Relaxed crystal structures

CaPdCd2 (Cmcm), relaxed in r2SCAN:
{"group": "Cmcm", "cell": {"a": 4.351, "b": 10.118, "c": 8.067}, "sites": [["Ca", "4c", 0, 0.0636, 0.25], ["Pd", "4c", 0, 0.7743, 0.25], ["Cd", "8f", 0, 0.3565, 0.0557]]}

ScPdZn2 (Cmcm), relaxed in r2SCAN:
{"group": "Cmcm", "cell": {"a": 4.214, "b": 9.131, "c": 6.909}, "sites": [["Sc", "4c", 0, 0.0746, 0.25], ["Pd", "4c", 0, 0.782, 0.25], ["Zn", "8f", 0, 0.3695, 0.0604]]}

ZrPdZn2 (Cmcm), relaxed in r2SCAN:
{"group": "Cmcm", "cell": {"a": 4.292, "b": 9.389, "c": 6.521}, "sites": [["Zr", "4c", 0, 0.0831, 0.25], ["Pd", "4c", 0, 0.7929, 0.25], ["Zn", "8f", 0, 0.3744, 0.0559]]}

Pd2CdAs (Cmcm), relaxed in r2SCAN:
{"group": "Cmcm", "cell": {"a": 3.356, "b": 11.525, "c": 7.029}, "sites": [["Cd", "4c", 0, 0.0302, 0.25], ["As", "4c", 0, 0.7603, 0.25], ["Pd", "8f", 0, 0.3688, 0.0439]]}

Pd2ZnAs (Cmcm), relaxed in r2SCAN:
{"group": "Cmcm", "cell": {"a": 3.381, "b": 13.01, "c": 5.691}, "sites": [["Zn", "4c", 0, 0.0066, 0.25], ["As", "4c", 0, 0.7804, 0.25], ["Pd", "8f", 0, 0.386, 0.0026]]}

Pd2CdAs (Cmcm), relaxed in r2SCAN:
{"group": "Cmcm", "cell": {"a": 3.507, "b": 13.128, "c": 6.017}, "sites": [["Cd", "4c", 0, 0.0137, 0.25], ["As", "4c", 0, 0.7802, 0.25], ["Pd", "8f", 0, 0.3719, 0.0121]]}

Pd2HgGe (Cmcm), relaxed in r2SCAN:
{"group": "Cmcm", "cell": {"a": 3.275, "b": 11.293, "c": 7.278}, "sites": [["Hg", "4c", 0, 0.028, 0.25], ["Ge", "4c", 0, 0.7611, 0.25], ["Pd", "8f", 0, 0.3616, 0.0348]]}

LuPdZn2 (Cmcm), relaxed in r2SCAN:
{"group": "Cmcm", "cell": {"a": 4.281, "b": 9.462, "c": 6.903}, "sites": [["Lu", "4c", 0, 0.0775, 0.25], ["Pd", "4c", 0, 0.7858, 0.25], ["Zn", "8f", 0, 0.3699, 0.0602]]}

YPdZn2 (Cmcm), relaxed in r2SCAN:
{"group": "Cmcm", "cell": {"a": 4.349, "b": 9.619, "c": 6.933}, "sites": [["Y", "4c", 0, 0.0796, 0.25], ["Pd", "4c", 0, 0.7891, 0.25], ["Zn", "8f", 0, 0.3687, 0.0603]]}
